Relaxed surfaces of ClCdS3ZnHgH (P-1)

Miller indices refer to the conventional cell with roughly a = 5.7 Å, b = 5.7 Å, c = 21.6 Å, alpha = 89.7°, beta = 90.3°, gamma = 89.8°. A slab's termination, or an adsorbate's site, needn't be the most stable one. Unless it was free, the lattice is the bulk crystal's, which may come from another functional.

A (001) slab (4 Cd, 4 Cl, 4 H, 4 Hg, 12 S and 4 Zn atoms), relaxed in r2SCAN+rVV10:
32
Lattice="5.6521 0 0 0.0303 5.6747 0 0 0 34.3255" pbc="T T F"
H 1.571 2.407 7.028
H 4.759 5.415 7.022
S 2.468 1.537 7.533
S 5.617 4.523 7.553
Hg 3.859 3.203 8.881
Zn 1.07 0.331 8.987
S 5.294 1.586 10.31
S 2.51 4.757 10.355
Zn 3.914 0.333 11.705
Hg 1.069 3.138 11.727
S 2.633 1.681 13.108
S 5.22 4.663 13.11
Cd 1.089 0.332 14.553
Cd 3.924 3.175 14.679
Cl 5.419 1.784 16.081
Cl 2.426 4.551 16.089
Cl 2.597 1.784 18.236
Cl 5.256 4.55 18.245
Cd 1.099 3.16 19.647
Cd 3.904 0.328 19.772
S 5.455 1.672 21.215
S 2.39 4.654 21.217
Zn 1.079 0.327 22.62
Hg 3.954 3.197 22.598
S 2.514 1.578 23.971
S 5.381 4.748 24.015
Zn 3.923 0.329 25.338
Hg 1.164 3.131 25.445
S 5.058 1.812 26.772
S 2.555 4.798 26.793
H 0.264 0.919 27.303
H 3.452 3.927 27.298

A (001) slab (4 Cd, 4 Cl, 4 H, 4 Hg, 12 S and 4 Zn atoms), relaxed in r2SCAN+rVV10:
32
Lattice="5.6521 0 0 0.0303 5.6747 0 0 0 33.9079" pbc="T T F"
Cl 2.967 1.398 7.031
Cl 5.659 4.143 7.034
Cd 1.486 2.768 8.485
Cd 4.32 5.603 8.553
S 0.177 1.267 10.023
S 2.79 4.265 10.032
Hg 4.324 2.773 11.419
Zn 1.492 5.604 11.427
S 2.877 1.179 12.798
S 0.104 4.349 12.814
Zn 4.326 5.599 14.141
Hg 1.535 2.772 14.265
S 5.461 1.393 15.562
S 2.991 4.351 15.622
H 0.696 0.499 16.044
H 3.907 3.44 16.012
H 1.446 2.565 17.896
H 4.657 5.505 17.864
S 2.361 1.654 18.285
S 5.544 4.611 18.346
Hg 3.818 3.232 19.643
Zn 1.027 0.405 19.766
S 5.249 1.656 21.094
S 2.476 4.825 21.11
Zn 3.861 0.4 22.481
Hg 1.029 3.231 22.489
S 2.563 1.74 23.876
S 5.176 4.738 23.885
Cd 1.032 0.402 25.355
Cd 3.867 3.237 25.423
Cl 5.346 1.862 26.874
Cl 2.386 4.607 26.877

A (001) slab (8 Cd, 8 Cl, 8 H, 8 Hg, 24 S and 8 Zn atoms), relaxed in r2SCAN+rVV10 with the first 36 atoms held:
64
Lattice="5.6521 0 0 0.0303 5.6747 0 0 0 55.5821" pbc="T T F"
H 3.863 3.458 16.018
H 0.666 0.557 16.09
H 4.687 5.447 17.818
H 1.49 2.547 17.89
S 2.405 1.625 18.239
S 5.578 4.558 18.289
Hg 3.899 3.154 19.58
Zn 1.085 0.342 19.702
S 5.314 1.606 21.029
S 2.539 4.74 21.025
Zn 3.914 0.333 22.392
Hg 1.097 3.176 22.4
S 2.615 1.687 23.773
S 5.238 4.659 23.78
Cd 1.089 0.336 25.218
Cd 3.927 3.17 25.314
Cl 5.406 1.783 26.718
Cl 2.442 4.552 26.717
Cl 2.582 1.783 28.865
Cl 5.269 4.552 28.864
Cd 1.097 3.165 30.268
Cd 3.904 0.324 30.364
S 5.437 1.676 31.802
S 2.409 4.648 31.809
Zn 1.079 0.327 33.19
Hg 3.927 3.159 33.182
S 2.484 1.594 34.557
S 5.361 4.729 34.553
Zn 3.908 0.318 35.88
Hg 1.124 3.181 36.002
S 5.098 1.777 37.293
S 2.619 4.709 37.343
H 3.534 3.788 37.692
H 0.336 0.887 37.764
H 4.327 0.103 39.492
H 1.16 2.877 39.564
Cl 2.945 1.417 7.038
Cl 5.636 4.166 7.036
Cd 1.461 2.789 8.488
Cd 4.3 5.624 8.559
S 0.15 1.294 10.03
S 2.763 4.289 10.034
Hg 4.29 2.797 11.426
Zn 1.468 5.63 11.428
S 2.852 1.2 12.805
S 0.078 4.374 12.813
Zn 4.309 5.621 14.149
Hg 1.508 2.797 14.262
S 5.431 1.43 15.566
S 2.961 4.378 15.617
S 2.063 1.957 39.965
S 5.245 4.905 40.016
Hg 3.516 3.538 41.321
Zn 0.715 0.713 41.433
S 4.946 1.961 42.769
S 2.171 5.135 42.777
Zn 3.556 0.704 44.154
Hg 0.733 3.537 44.156
S 2.26 2.045 45.548
S 4.873 5.041 45.552
Cd 0.724 0.711 47.023
Cd 3.563 3.546 47.094
Cl 5.039 2.169 48.546
Cl 2.079 4.917 48.544

A (001) slab (8 Cd, 8 Cl, 8 H, 8 Hg, 24 S and 8 Zn atoms), relaxed in r2SCAN+rVV10 with the first 32 atoms held:
64
Lattice="5.6521 0 0 0.0303 5.6747 0 0 0 55.9997" pbc="T T F"
Cl 2.582 1.783 18.237
Cl 5.269 4.552 18.236
Cd 1.097 3.165 19.64
Cd 3.904 0.324 19.736
S 5.437 1.676 21.174
S 2.409 4.648 21.181
Zn 1.079 0.327 22.562
Hg 3.927 3.159 22.554
S 2.484 1.594 23.929
S 5.361 4.729 23.925
Zn 3.908 0.318 25.252
Hg 1.124 3.181 25.374
S 5.098 1.777 26.665
S 2.619 4.709 26.715
H 0.336 0.887 27.135
H 3.534 3.788 27.063
H 4.327 0.103 28.864
H 1.16 2.877 28.936
S 2.075 1.955 29.285
S 5.248 4.888 29.335
Hg 3.57 3.484 30.626
Zn 0.756 0.672 30.748
S 4.985 1.936 32.075
S 2.21 5.07 32.071
Zn 3.585 0.663 33.438
Hg 0.767 3.506 33.446
S 2.285 2.017 34.819
S 4.909 4.989 34.826
Cd 0.759 0.666 36.264
Cd 3.597 3.5 36.36
Cl 5.077 2.113 37.764
Cl 2.112 4.882 37.763
H 1.571 2.407 7.028
H 4.759 5.415 7.022
S 2.468 1.537 7.533
S 5.617 4.523 7.553
Hg 3.859 3.203 8.881
Zn 1.07 0.331 8.987
S 5.294 1.586 10.31
S 2.51 4.757 10.355
Zn 3.914 0.333 11.705
Hg 1.069 3.138 11.727
S 2.633 1.681 13.108
S 5.22 4.663 13.11
Cd 1.089 0.332 14.553
Cd 3.924 3.175 14.679
Cl 5.419 1.784 16.081
Cl 2.426 4.551 16.089
Cl 2.268 2.114 39.911
Cl 4.927 4.88 39.919
Cd 0.77 3.49 41.321
Cd 3.574 0.658 41.447
S 5.126 2.002 42.89
S 2.061 4.984 42.891
Zn 0.749 0.657 44.295
Hg 3.624 3.527 44.273
S 2.184 1.908 45.645
S 5.052 5.078 45.689
Zn 3.593 0.659 47.012
Hg 0.835 3.461 47.119
S 4.729 2.142 48.446
S 2.226 5.128 48.467
H 5.587 1.249 48.978
H 3.122 4.257 48.972
